Relaxed structures from a DFT study of interstitial H in amorphous Ga2O3

They can include metastable forms and reference structures, such as a clean host or a free molecule. Learned potentials proposed many of the starting structures, and made any amorphous part.

A periodic cell (72 Ga, 1 H and 108 O atoms, charge -1), relaxed in r2SCAN:
181
Lattice="12.8654 0 0 0 12.8654 0 0 0 12.8654" pbc="T T T"
O 7.625 4.726 0.007
O 2.263 9.535 0.063
O 5.024 11.184 0.133
O 12.773 12.002 0.13
Ga 10.767 6.175 0.184
O 6.459 7.044 0.297
Ga 5.875 4.246 0.364
Ga 6.866 11.197 0.363
O 3.346 0.929 0.514
O 1.779 6.26 0.621
O 12.206 9.228 0.586
Ga 7.017 1.32 0.662
Ga 1.86 2.007 1.003
Ga 7.984 6.423 0.987
Ga 2.221 8.001 1.038
O 2.562 3.8 1.102
O 9.793 10.058 1.129
Ga 11.417 11.091 1.1
Ga 5.314 8.12 1.195
Ga 4.324 12.422 1.325
O 8.345 2.353 1.41
O 12.8 4.077 1.476
Ga 11.42 1.395 1.734
O 10.556 12.651 1.803
O 5.851 0.54 1.915
O 0.379 1.379 2.04
O 11.023 6.186 1.983
O 3.737 7.679 2.001
Ga 1.479 5.159 2.092
O 7.58 11.415 2.096
O 5.44 4.057 2.161
O 6.07 9.421 2.189
Ga 12.3 8.851 2.405
O 8.367 5.502 2.541
Ga 8.461 9.838 2.474
O 10.66 2.815 2.642
O 8.394 8.006 2.615
O 1.186 8.307 2.626
O 12.26 10.701 2.791
O 3.774 11.529 2.816
Ga 3.784 3.659 2.948
Ga 11.615 4.537 2.859
O 2.64 2.194 3.042
O 5.897 6.652 3.075
Ga 8.911 2.445 3.303
Ga 6.76 4.868 3.311
O 3.023 5.339 3.281
Ga 9.921 6.758 3.413
Ga 6.752 12.677 3.412
Ga 9.86 12.327 3.507
O 0.345 5.394 3.59
O 8.456 0.62 3.681
Ga 1.019 1.708 3.75
Ga 4.144 6.858 3.679
O 11.177 8.257 3.738
Ga 5.357 9.814 3.814
O 7.316 3.175 3.86
O 9.421 10.594 3.91
Ga 7.332 7.333 4.192
Ga 2.04 8.892 4.164
Ga 2.788 11.938 4.247
O 10.583 5.128 4.271
O 3.881 8.804 4.327
O 1.235 0.03 4.382
O 11.361 0.056 4.415
Ga 12.751 11.543 4.396
O 6.128 11.306 4.561
O 1.589 10.541 4.71
O 5.814 0.833 4.804
O 4.511 3.556 4.762
O 12.703 2.505 4.894
O 9.063 7.334 4.974
O 6.46 8.732 4.98
Ga 10.422 9.457 4.992
Ga 6.082 2.568 5.091
O 9.771 2.657 5.124
O 6.966 5.631 5.057
Ga 0.721 6.106 5.256
O 1.753 7.592 5.415
O 4.142 6.455 5.558
Ga 11.212 1.435 5.718
O 11.881 10.447 5.68
H 9.126 2.334 5.782
Ga 3.635 4.725 5.913
O 3.679 12.107 5.859
O 1.739 4.651 5.955
Ga 10.865 4.922 6.045
Ga 5.543 12.303 6.089
Ga 0.654 3.228 6.429
O 12.112 6.34 6.377
O 9.379 9.263 6.469
O 6.863 3.187 6.61
Ga 7.624 4.916 6.586
Ga 3.299 7.705 6.696
Ga 6.443 8.837 6.783
O 9.355 5.432 6.921
Ga 9.243 7.363 6.897
O 11.796 3.636 7.032
O 1.61 1.86 7.097
O 3.062 9.504 7.246
Ga 2.641 11.311 7.162
O 11.8 0.64 7.332
Ga 12.589 10.406 7.403
O 5.974 10.485 7.429
O 7.501 7.543 7.506
O 6.4 0.11 7.56
Ga 9.744 0.503 7.574
O 9.039 11.635 7.618
O 4.13 4.453 7.653
O 0.372 8.709 7.731
O 0.962 11.74 7.661
O 5.018 8.036 7.814
O 4.656 1.987 8.236
Ga 5.777 3.536 8.152
O 6.78 5.13 8.218
O 2.429 6.871 8.151
Ga 12.11 7.182 8.19
Ga 9.665 9.841 8.205
Ga 2.907 2.397 8.287
O 10.401 7.853 8.289
Ga 7.371 11.53 8.383
Ga 0.29 0.742 8.595
O 3.74 11.667 8.619
Ga 4.405 9.801 8.709
O 11.266 10.613 8.672
Ga 6.165 6.764 8.762
Ga 11.57 3.81 8.937
O 2.104 3.84 9.107
O 12.329 5.514 9.112
Ga 1.704 8.398 9.057
Ga 3.132 5.44 9.181
O 8.096 9.896 9.229
Ga 5.976 0.924 9.258
O 9.474 1.019 9.361
O 6.857 2.592 9.403
O 9.853 3.978 9.403
O 2.069 1.116 9.539
O 12.646 2.422 9.524
Ga 8.694 2.675 9.709
O 4.776 6.022 9.857
O 0.265 7.719 10.028
O 3.039 9.207 9.952
O 7.229 12.524 9.97
Ga 3.174 12.594 10.079
O 12.601 12.675 10.174
O 5.353 10.135 10.325
O 6.734 7.511 10.403
Ga 11.449 11.128 10.429
Ga 1.355 2.817 10.596
Ga 6.977 9.321 10.55
O 4.669 0.677 10.652
Ga 0.371 5.939 10.718
O 2.252 5.91 10.842
O 0.129 10.141 10.94
Ga 8.761 0.214 11.022
O 10.532 9.344 11.105
O 8.606 2.146 11.522
O 3.086 3.184 11.451
O 0.364 4.228 11.485
Ga 5.323 6.815 11.509
O 2.737 11.541 11.487
O 10.374 12.208 11.518
Ga 12.188 8.569 11.551
Ga 3.871 9.931 11.642
Ga 12.24 0.566 11.81
Ga 4.216 1.859 11.967
O 12.12 6.767 12.044
O 0.871 1.791 12.208
O 7.636 9.777 12.237
Ga 1.182 10.861 12.238
Ga 2.8 4.915 12.346
O 4.499 8.305 12.322
O 4.618 5.324 12.478
Ga 9.373 9.118 12.476
O 7.625 12.757 12.573
O 5.805 2.474 12.662
Ga 12.144 3.477 12.713
O 10.47 4.389 12.672
O 11.241 1.837 12.791
Ga 8.929 3.383 12.825
O 9.3 7.266 12.824

A periodic cell (72 Ga, 1 H and 108 O atoms, charge -1), relaxed in HSE06:
181
Lattice="12.8654 0 0 0 12.8654 0 0 0 12.8654" pbc="T T T"
O 7.607 4.736 0.031
O 2.255 9.523 0.056
O 5.028 11.194 0.129
O 12.781 11.994 0.125
Ga 10.744 6.184 0.19
O 6.441 7.053 0.307
Ga 5.863 4.243 0.38
Ga 6.865 11.2 0.359
O 3.36 0.936 0.518
O 1.771 6.263 0.626
O 12.209 9.225 0.597
Ga 7.018 1.315 0.662
Ga 1.868 2.011 0.989
Ga 7.965 6.445 0.999
Ga 2.211 8.002 1.047
O 2.544 3.805 1.102
O 9.807 10.072 1.122
Ga 11.434 11.094 1.108
Ga 5.292 8.135 1.189
Ga 4.328 12.422 1.323
O 8.338 2.356 1.402
O 12.781 4.094 1.468
Ga 11.43 1.41 1.723
O 10.587 12.659 1.814
O 5.864 0.524 1.912
O 0.386 1.403 2.03
O 11 6.185 1.986
O 3.728 7.664 1.993
Ga 1.472 5.157 2.088
O 7.575 11.394 2.094
O 5.432 4.061 2.174
O 6.033 9.427 2.187
Ga 12.301 8.855 2.413
Ga 8.497 9.851 2.476
O 10.656 2.819 2.628
O 8.35 5.536 2.554
O 8.384 8.031 2.625
O 1.184 8.316 2.636
O 12.264 10.699 2.798
O 3.759 11.548 2.807
Ga 11.607 4.547 2.855
O 2.64 2.207 3.044
Ga 3.78 3.664 2.966
O 5.891 6.652 3.088
Ga 8.912 2.441 3.296
Ga 6.756 4.877 3.319
O 3.017 5.339 3.277
Ga 9.91 6.758 3.421
Ga 6.76 12.666 3.407
Ga 9.881 12.339 3.511
O 0.344 5.392 3.586
O 8.463 0.612 3.655
Ga 1.025 1.703 3.742
Ga 4.139 6.857 3.676
O 11.163 8.266 3.732
Ga 5.361 9.802 3.821
O 7.325 3.186 3.854
O 9.442 10.608 3.911
Ga 7.327 7.339 4.192
Ga 2.042 8.89 4.174
Ga 2.789 11.937 4.245
O 10.587 5.132 4.273
O 3.878 8.795 4.308
O 1.237 0.023 4.356
O 11.372 0.04 4.433
Ga 12.76 11.537 4.401
O 6.108 11.312 4.559
O 1.598 10.542 4.707
O 5.837 0.843 4.796
O 4.512 3.558 4.771
O 12.713 2.488 4.893
O 9.052 7.33 4.975
O 6.457 8.731 4.991
Ga 10.437 9.469 4.993
Ga 6.09 2.579 5.082
O 9.778 2.638 5.104
O 6.96 5.635 5.061
Ga 0.728 6.101 5.251
O 1.746 7.593 5.421
O 4.12 6.455 5.556
Ga 11.216 1.421 5.727
O 11.903 10.431 5.685
H 9.147 2.304 5.765
O 1.741 4.648 5.948
Ga 3.635 4.726 5.923
O 3.674 12.111 5.856
Ga 10.869 4.931 6.045
Ga 5.532 12.329 6.071
Ga 0.659 3.222 6.417
O 12.121 6.337 6.372
O 9.4 9.259 6.465
O 6.858 3.2 6.601
Ga 7.621 4.924 6.586
Ga 3.292 7.696 6.707
Ga 6.431 8.821 6.791
O 9.353 5.434 6.909
Ga 9.24 7.366 6.896
O 11.81 3.652 7.024
O 1.636 1.878 7.082
O 3.089 9.501 7.225
Ga 2.648 11.3 7.161
O 11.823 0.652 7.341
Ga 12.593 10.392 7.416
O 7.504 7.546 7.514
O 5.978 10.458 7.457
O 6.379 0.089 7.557
Ga 9.732 0.5 7.56
O 9.024 11.631 7.622
O 4.136 4.459 7.656
O 0.97 11.716 7.655
O 5.017 8.015 7.82
O 0.373 8.697 7.761
Ga 5.78 3.539 8.146
O 4.662 1.995 8.234
O 6.778 5.133 8.215
O 2.435 6.866 8.167
Ga 12.107 7.174 8.181
Ga 9.658 9.85 8.198
Ga 2.911 2.386 8.289
O 10.406 7.847 8.276
Ga 7.359 11.519 8.386
Ga 0.289 0.746 8.608
O 3.735 11.655 8.62
Ga 4.411 9.796 8.702
O 11.262 10.605 8.673
Ga 6.165 6.759 8.773
Ga 11.586 3.815 8.928
O 2.133 3.827 9.124
O 12.336 5.522 9.113
Ga 1.703 8.374 9.084
Ga 5.978 0.93 9.248
Ga 3.139 5.433 9.193
O 8.104 9.896 9.241
O 9.451 1.016 9.346
O 6.866 2.592 9.386
O 9.871 3.963 9.395
O 2.07 1.102 9.523
O 12.667 2.432 9.511
Ga 8.701 2.674 9.702
O 4.777 6.02 9.87
O 3.04 9.208 9.94
O 7.22 12.528 9.962
O 0.276 7.716 10.065
Ga 3.177 12.588 10.074
O 12.593 12.679 10.178
O 5.352 10.117 10.323
O 6.731 7.509 10.409
Ga 11.442 11.132 10.429
O 4.659 0.691 10.638
Ga 1.361 2.822 10.601
Ga 6.979 9.317 10.55
Ga 0.362 5.936 10.731
O 2.242 5.888 10.849
O 0.114 10.145 10.949
Ga 8.758 0.215 11.01
O 10.533 9.338 11.117
O 8.612 2.156 11.514
O 3.085 3.183 11.471
O 0.337 4.215 11.477
Ga 5.324 6.815 11.517
O 2.737 11.529 11.477
O 10.358 12.202 11.499
Ga 12.182 8.569 11.561
Ga 3.868 9.923 11.626
Ga 12.281 0.57 11.815
Ga 4.22 1.859 11.967
O 12.097 6.763 12.048
O 0.906 1.767 12.191
O 7.638 9.781 12.234
Ga 1.185 10.851 12.231
O 4.496 8.307 12.315
Ga 2.804 4.916 12.356
O 4.619 5.321 12.482
Ga 9.371 9.128 12.478
O 7.622 12.76 12.567
O 5.803 2.474 12.673
Ga 12.111 3.506 12.713
O 10.442 4.399 12.677
O 11.273 1.84 12.78
Ga 8.901 3.395 12.818
O 9.286 7.279 12.842

A periodic cell (72 Ga, 1 H and 108 O atoms, charge -1), relaxed in r2SCAN:
181
Lattice="12.8654 0 0 0 12.8654 0 0 0 12.8654" pbc="T T T"
O 2.214 9.534 0.026
O 12.766 12.055 0.091
Ga 10.72 6.241 0.159
O 5.013 11.212 0.161
O 6.458 7.143 0.283
Ga 5.869 4.268 0.382
Ga 6.852 11.235 0.402
O 3.391 0.949 0.543
O 12.167 9.291 0.494
O 1.79 6.279 0.594
Ga 7.021 1.373 0.758
Ga 1.918 2.038 1.044
Ga 7.961 6.472 0.963
Ga 2.216 8.015 1.02
Ga 11.356 11.19 1.046
O 2.587 3.835 1.098
O 9.788 10.084 1.099
Ga 5.294 8.18 1.2
O 12.793 4.152 1.441
Ga 4.343 12.44 1.368
O 8.332 2.444 1.458
Ga 11.418 1.45 1.727
O 10.525 12.718 1.81
O 11.039 6.31 1.942
O 5.845 0.577 1.985
O 0.386 1.429 2.023
O 3.719 7.738 2.017
Ga 1.487 5.19 2.074
O 7.593 11.456 2.131
O 5.46 4.084 2.187
O 6.051 9.471 2.203
Ga 12.273 8.927 2.337
O 8.362 5.574 2.516
Ga 8.501 9.899 2.495
O 10.674 2.896 2.602
O 8.401 8.071 2.63
O 1.152 8.349 2.583
O 12.265 10.774 2.707
Ga 11.603 4.641 2.809
O 3.814 11.512 2.858
O 2.644 2.228 3.034
Ga 3.794 3.697 2.962
O 5.896 6.703 3.074
Ga 6.786 4.927 3.314
O 3.03 5.377 3.265
Ga 9.95 6.891 3.401
Ga 9.002 2.558 3.455
Ga 6.774 12.725 3.461
O 8.477 0.714 3.639
O 0.355 5.403 3.57
Ga 9.865 12.385 3.562
Ga 1.014 1.721 3.747
Ga 4.145 6.894 3.681
O 11.189 8.361 3.714
Ga 5.319 9.875 3.816
O 7.357 3.253 3.916
O 9.416 10.637 3.978
Ga 2.002 8.882 4.145
O 10.567 5.271 4.199
Ga 7.337 7.418 4.182
O 1.259 0.034 4.349
Ga 12.742 11.565 4.347
Ga 2.791 11.913 4.269
O 11.416 0.132 4.364
O 3.853 8.834 4.357
O 6.134 11.34 4.589
O 1.558 10.537 4.695
O 4.508 3.584 4.772
O 5.851 0.859 4.862
O 12.737 2.509 4.909
O 7.029 5.726 5.047
O 9.106 7.584 4.993
O 6.445 8.787 4.991
Ga 6.086 2.607 5.095
Ga 10.36 9.436 5.085
O 9.944 2.859 5.201
Ga 0.676 6.088 5.255
O 1.72 7.587 5.405
O 4.141 6.479 5.554
O 11.847 10.515 5.65
Ga 11.088 1.45 5.711
Ga 10.641 4.539 5.872
Ga 3.639 4.752 5.935
O 3.664 12.083 5.893
O 1.75 4.643 5.961
O 9.395 0.485 6.146
H 8.588 1.005 6.064
Ga 5.548 12.289 6.143
O 12.058 6.263 6.328
Ga 0.646 3.239 6.433
O 6.822 3.24 6.623
Ga 7.583 4.952 6.598
Ga 3.285 7.734 6.671
O 9.337 5.421 6.819
Ga 6.462 8.882 6.797
O 9.685 9.245 6.799
Ga 9.284 7.331 6.895
O 11.807 3.625 7.061
O 1.486 1.805 7.175
Ga 2.555 11.328 7.183
O 2.963 9.51 7.283
O 11.567 0.642 7.384
Ga 12.456 10.415 7.393
O 6.473 0.14 7.55
O 7.529 7.575 7.502
O 6.05 10.534 7.464
O 4.182 4.532 7.665
O 0.853 11.752 7.67
O 5.014 8.095 7.8
O 0.221 8.712 7.799
Ga 9.791 12.757 7.919
Ga 12.14 7.028 8.045
O 2.417 6.891 8.132
O 4.649 1.992 8.22
Ga 5.779 3.549 8.186
Ga 2.883 2.312 8.307
O 6.793 5.16 8.259
Ga 7.663 11.586 8.321
Ga 0.208 0.818 8.542
O 10.39 7.513 8.484
O 3.701 11.693 8.601
Ga 4.405 9.848 8.703
O 11.086 10.729 8.666
Ga 6.168 6.808 8.766
Ga 9.858 9.284 8.78
Ga 11.595 3.848 8.934
Ga 1.701 8.431 9.02
O 2.148 3.823 9.066
O 12.441 5.514 9.117
Ga 6.007 0.884 9.244
Ga 3.158 5.452 9.157
O 8.183 9.884 9.263
O 9.528 0.987 9.431
O 6.889 2.561 9.385
O 9.866 3.973 9.371
O 12.674 2.46 9.529
O 2.053 1.097 9.566
Ga 8.734 2.653 9.722
O 4.781 6.083 9.863
O 3.032 9.247 9.934
O 7.244 12.478 9.973
Ga 3.182 12.599 10.097
O 0.408 7.766 10.153
O 12.477 12.798 10.167
O 5.315 10.199 10.335
O 6.719 7.603 10.392
Ga 11.404 11.271 10.434
Ga 6.946 9.424 10.546
O 4.685 0.68 10.644
Ga 1.41 2.874 10.586
Ga 0.418 5.975 10.745
O 2.291 5.869 10.827
O 10.441 9.19 10.913
O 0.018 10.226 10.902
Ga 8.711 0.197 11.08
O 3.164 3.221 11.426
O 8.639 2.165 11.539
O 0.364 4.235 11.477
Ga 5.331 6.873 11.512
Ga 12.175 8.579 11.489
O 2.691 11.552 11.489
Ga 3.826 9.942 11.626
O 10.159 11.966 11.573
Ga 12.484 0.692 11.83
Ga 4.246 1.863 11.971
O 12.076 6.773 12.006
O 1.059 1.799 12.188
O 7.621 9.846 12.233
Ga 1.126 10.845 12.219
Ga 2.849 4.929 12.344
O 4.458 8.335 12.331
Ga 9.358 9.185 12.412
O 4.644 5.381 12.503
O 7.563 12.819 12.617
O 5.815 2.498 12.693
Ga 12.09 3.584 12.704
O 10.419 4.441 12.68
O 11.348 1.867 12.756
Ga 8.878 3.424 12.844
O 7.597 4.786 12.847
O 9.264 7.335 12.804

A periodic cell (72 Ga, 1 H and 108 O atoms, charge -1), relaxed in HSE06:
181
Lattice="12.8654 0 0 0 12.8654 0 0 0 12.8654" pbc="T T T"
O 7.587 4.795 0.018
O 2.216 9.533 0.026
O 12.774 12.052 0.094
Ga 10.692 6.237 0.16
O 5.021 11.223 0.155
O 6.436 7.147 0.298
Ga 5.863 4.266 0.4
Ga 6.855 11.239 0.393
O 3.394 0.957 0.54
O 12.186 9.284 0.523
O 1.781 6.285 0.594
Ga 7.022 1.369 0.739
Ga 1.919 2.045 1.036
Ga 7.942 6.499 0.979
Ga 2.206 8.02 1.026
O 2.575 3.841 1.099
O 9.812 10.099 1.09
Ga 11.394 11.181 1.074
Ga 5.273 8.205 1.189
O 8.329 2.436 1.446
O 12.781 4.156 1.431
Ga 4.343 12.442 1.359
Ga 11.424 1.457 1.715
O 10.564 12.714 1.831
O 11.016 6.298 1.941
O 5.86 0.56 1.966
O 0.388 1.446 2.018
O 3.715 7.718 1.999
Ga 1.482 5.191 2.065
O 7.597 11.438 2.123
O 5.454 4.09 2.203
O 6.017 9.481 2.201
Ga 12.284 8.918 2.359
O 8.351 5.614 2.536
Ga 8.543 9.91 2.489
O 10.672 2.891 2.597
O 8.391 8.097 2.635
O 1.161 8.352 2.601
O 12.277 10.761 2.733
Ga 11.599 4.644 2.799
O 3.792 11.541 2.844
O 2.635 2.244 3.035
Ga 3.785 3.706 2.973
O 5.894 6.706 3.088
Ga 6.784 4.943 3.323
O 3.023 5.381 3.261
Ga 9.005 2.548 3.447
Ga 9.936 6.877 3.402
Ga 6.785 12.716 3.44
O 8.487 0.705 3.626
O 0.355 5.4 3.559
Ga 9.882 12.388 3.569
Ga 1.014 1.716 3.742
Ga 4.141 6.896 3.673
O 11.172 8.354 3.707
Ga 5.332 9.864 3.828
O 7.374 3.271 3.909
O 9.437 10.642 3.977
O 10.572 5.26 4.195
Ga 7.333 7.427 4.179
Ga 2.013 8.884 4.162
O 1.251 0.028 4.331
O 3.859 8.825 4.328
Ga 2.787 11.923 4.26
O 11.418 0.1 4.405
Ga 12.751 11.549 4.372
O 6.109 11.358 4.583
O 1.576 10.541 4.701
O 5.865 0.888 4.825
O 4.503 3.589 4.776
O 12.743 2.49 4.919
O 9.101 7.569 4.987
O 6.455 8.796 5.005
Ga 6.092 2.632 5.075
O 7.017 5.735 5.054
Ga 10.368 9.432 5.085
O 9.956 2.842 5.191
Ga 0.69 6.084 5.24
O 1.718 7.59 5.417
O 4.118 6.481 5.549
Ga 11.092 1.436 5.719
O 11.876 10.465 5.663
Ga 10.628 4.519 5.86
Ga 3.637 4.756 5.94
O 3.654 12.117 5.884
O 1.749 4.635 5.955
H 8.597 1.049 6.064
Ga 5.523 12.361 6.095
O 9.381 0.505 6.151
O 12.072 6.267 6.302
Ga 0.641 3.238 6.432
O 6.815 3.252 6.609
Ga 7.573 4.967 6.603
Ga 3.29 7.727 6.692
O 9.333 5.412 6.803
Ga 6.465 8.853 6.811
O 9.665 9.24 6.782
Ga 9.278 7.323 6.883
O 11.813 3.652 7.061
O 1.47 1.81 7.188
O 3.034 9.52 7.241
Ga 2.572 11.318 7.176
O 11.555 0.646 7.395
Ga 12.483 10.383 7.41
O 6.445 0.111 7.531
O 7.536 7.551 7.507
O 6.079 10.483 7.524
O 4.184 4.539 7.664
O 0.867 11.724 7.653
O 5.024 8.06 7.803
O 0.241 8.681 7.858
Ga 9.758 12.77 7.917
Ga 12.138 7.016 8.003
O 4.64 1.991 8.198
Ga 5.772 3.545 8.169
O 2.43 6.888 8.154
Ga 2.875 2.291 8.314
O 6.786 5.152 8.261
Ga 7.638 11.557 8.319
O 10.4 7.519 8.449
Ga 0.19 0.839 8.551
O 3.705 11.693 8.596
Ga 4.436 9.856 8.686
O 11.109 10.691 8.668
Ga 6.163 6.792 8.78
Ga 9.858 9.283 8.755
Ga 11.601 3.876 8.936
O 2.168 3.808 9.073
O 12.448 5.551 9.121
Ga 1.714 8.394 9.076
Ga 6 0.885 9.22
Ga 3.165 5.438 9.169
O 8.201 9.873 9.285
O 9.493 1.01 9.413
O 6.883 2.558 9.36
O 9.876 3.977 9.379
O 12.678 2.481 9.517
O 2.044 1.087 9.566
Ga 8.724 2.674 9.718
O 4.781 6.072 9.879
O 3.051 9.264 9.907
O 7.228 12.485 9.951
Ga 3.182 12.595 10.088
O 12.463 12.809 10.165
O 0.486 7.787 10.276
O 5.327 10.183 10.336
O 6.717 7.591 10.399
Ga 11.398 11.269 10.425
O 4.672 0.699 10.624
Ga 1.405 2.884 10.59
Ga 6.954 9.408 10.551
O 2.285 5.832 10.832
Ga 0.412 5.984 10.77
O 10.453 9.182 10.934
O 0.002 10.241 10.925
Ga 8.697 0.202 11.052
O 3.152 3.216 11.444
O 8.62 2.182 11.529
O 0.329 4.231 11.46
Ga 5.331 6.868 11.521
Ga 12.177 8.587 11.525
O 2.698 11.543 11.477
O 10.138 11.974 11.528
Ga 3.83 9.938 11.603
Ga 12.49 0.687 11.832
Ga 4.246 1.863 11.966
O 12.037 6.768 12.005
O 1.056 1.801 12.184
O 7.625 9.844 12.236
Ga 1.137 10.845 12.217
O 4.457 8.338 12.317
Ga 2.857 4.927 12.353
Ga 9.362 9.193 12.413
O 4.647 5.373 12.507
O 7.564 12.818 12.601
O 5.808 2.501 12.701
Ga 12.072 3.589 12.699
O 10.401 4.437 12.686
O 11.355 1.865 12.751
Ga 8.859 3.43 12.84
O 9.249 7.346 12.825

A periodic cell (72 Ga and 108 O atoms), relaxed in r2SCAN:
180
Lattice="12.8654 0 0 0 12.8654 0 0 0 12.8654" pbc="T T T"
Ga 8.921 3.401 0.033
O 12.78 12.074 0.043
O 7.666 4.776 0.089
O 4.955 11.249 0.065
Ga 10.765 6.206 0.265
O 6.507 7.095 0.252
Ga 5.913 4.292 0.373
O 3.425 0.979 0.494
O 12.237 9.353 0.456
Ga 6.777 11.12 0.506
O 1.75 6.29 0.616
Ga 7.001 1.343 0.768
Ga 11.306 11.238 0.91
Ga 1.953 2.044 1.008
Ga 2.168 8.021 1.05
O 2.622 3.849 1.093
Ga 8.009 6.537 1.071
Ga 5.324 8.138 1.134
O 9.838 10.032 1.107
Ga 4.31 12.466 1.339
O 8.347 2.37 1.481
O 0.014 4.054 1.583
Ga 11.458 1.42 1.726
O 10.493 12.73 1.735
O 3.738 7.692 1.909
O 5.848 0.525 2
O 0.433 1.339 1.967
O 11.063 6.134 2.031
O 5.955 9.582 2.014
Ga 1.495 5.237 2.126
O 5.486 4.055 2.168
O 7.642 11.412 2.175
Ga 12.272 9.021 2.325
O 8.319 8.069 2.524
Ga 8.562 9.854 2.49
O 8.367 5.603 2.639
O 1.168 8.483 2.574
O 10.674 2.802 2.659
O 12.202 10.856 2.689
O 3.674 11.585 2.79
Ga 3.813 3.675 2.921
O 2.727 2.158 2.963
O 5.891 6.698 3.004
Ga 11.838 4.362 3.121
Ga 6.769 4.877 3.322
O 3.061 5.359 3.263
Ga 8.969 2.445 3.427
Ga 9.854 12.292 3.43
Ga 10.117 6.698 3.506
Ga 6.78 12.699 3.493
O 0.372 5.656 3.581
Ga 4.152 6.904 3.633
O 8.495 0.623 3.719
Ga 1.053 1.786 3.659
O 11.234 8.331 3.692
Ga 5.354 9.84 3.722
O 7.364 3.212 3.932
O 9.455 10.574 3.959
Ga 7.404 7.339 4.08
Ga 2.025 8.989 4.137
O 3.872 8.846 4.245
Ga 12.725 11.637 4.328
Ga 2.757 12.048 4.252
O 11.304 0.126 4.379
O 1.194 0.156 4.434
O 10.681 5.091 4.356
O 0.028 3.019 4.478
O 6.05 11.32 4.527
O 1.557 10.641 4.679
O 4.505 3.572 4.758
O 6.511 8.754 4.843
O 5.888 0.823 4.927
O 9.151 7.479 4.932
O 6.949 5.72 5.037
Ga 10.453 9.429 5.048
Ga 6.084 2.581 5.12
O 9.812 2.594 5.291
Ga 0.616 6.247 5.32
O 1.721 7.721 5.414
O 4.126 6.523 5.523
O 11.871 10.562 5.647
Ga 10.526 0.99 5.854
Ga 10.457 4.231 5.942
Ga 3.615 4.789 5.875
O 3.638 12.141 5.878
O 1.732 4.809 5.991
Ga 5.536 12.235 6.137
Ga 0.622 3.339 6.217
O 12.076 6.579 6.431
O 6.78 3.258 6.638
Ga 7.525 4.967 6.581
Ga 6.43 8.803 6.643
O 9.294 12.725 6.628
Ga 3.22 7.731 6.655
O 9.707 9.216 6.716
O 9.296 5.364 6.805
Ga 9.349 7.276 6.848
O 11.869 3.719 7.006
O 1.501 1.976 7.058
O 5.927 10.468 7.226
Ga 2.545 11.369 7.154
O 2.919 9.527 7.289
O 11.638 0.787 7.419
O 7.557 7.599 7.44
Ga 12.457 10.543 7.387
O 4.106 4.524 7.633
O 5.003 8.072 7.728
O 0.856 11.868 7.651
O 6.266 12.849 7.732
O 0.18 8.913 7.942
Ga 2.878 2.493 8.214
Ga 5.76 3.594 8.192
O 6.758 5.19 8.244
O 2.379 6.971 8.166
Ga 12.147 7.121 8.194
Ga 10.157 12.766 8.193
O 4.638 2.077 8.294
Ga 0.312 0.895 8.519
O 10.343 7.582 8.515
Ga 9.796 9.357 8.621
Ga 4.341 9.782 8.63
O 10.936 10.953 8.644
O 3.659 11.652 8.61
Ga 6.157 6.837 8.711
Ga 6.861 11.353 8.72
Ga 11.636 3.827 8.884
O 9.867 3.746 9.141
O 2.109 3.911 9.103
Ga 1.692 8.519 9.071
Ga 3.122 5.52 9.168
O 12.35 5.512 9.204
O 8.185 10.021 9.217
Ga 5.982 0.999 9.308
O 2.07 1.146 9.445
O 6.93 2.598 9.394
O 9.595 0.796 9.641
O 12.702 2.477 9.569
Ga 8.762 2.523 9.762
O 4.768 6.141 9.83
O 5.628 10.307 9.922
O 3.123 9.234 9.991
O 0.348 7.726 10.092
Ga 3.149 12.638 10.057
O 7.251 12.597 10.06
O 12.436 12.795 10.135
O 6.806 7.535 10.343
Ga 11.406 11.234 10.512
O 4.656 0.683 10.649
Ga 1.44 2.914 10.598
Ga 7.027 9.31 10.568
Ga 0.406 5.951 10.792
O 0.05 10.19 10.844
O 2.288 5.936 10.863
O 10.454 9.249 10.914
Ga 8.716 0.116 11.257
O 3.202 3.265 11.402
Ga 5.379 6.854 11.478
Ga 12.159 8.562 11.477
O 2.639 11.571 11.45
O 8.663 2.118 11.596
O 0.442 4.247 11.596
Ga 3.753 9.998 11.726
Ga 12.526 0.728 11.782
O 10.22 11.898 11.754
Ga 4.268 1.904 11.955
O 1.14 1.766 12.133
O 12.087 6.785 12.058
O 4.698 8.482 12.191
O 7.641 9.822 12.228
Ga 1.094 10.827 12.221
Ga 2.851 4.948 12.359
Ga 9.383 9.146 12.428
O 4.667 5.396 12.484
O 5.853 2.506 12.68
O 10.463 4.42 12.676
O 7.537 12.725 12.711
O 11.414 1.88 12.765
Ga 12.136 3.605 12.809
O 9.322 7.313 12.835
O 2.228 9.507 12.854
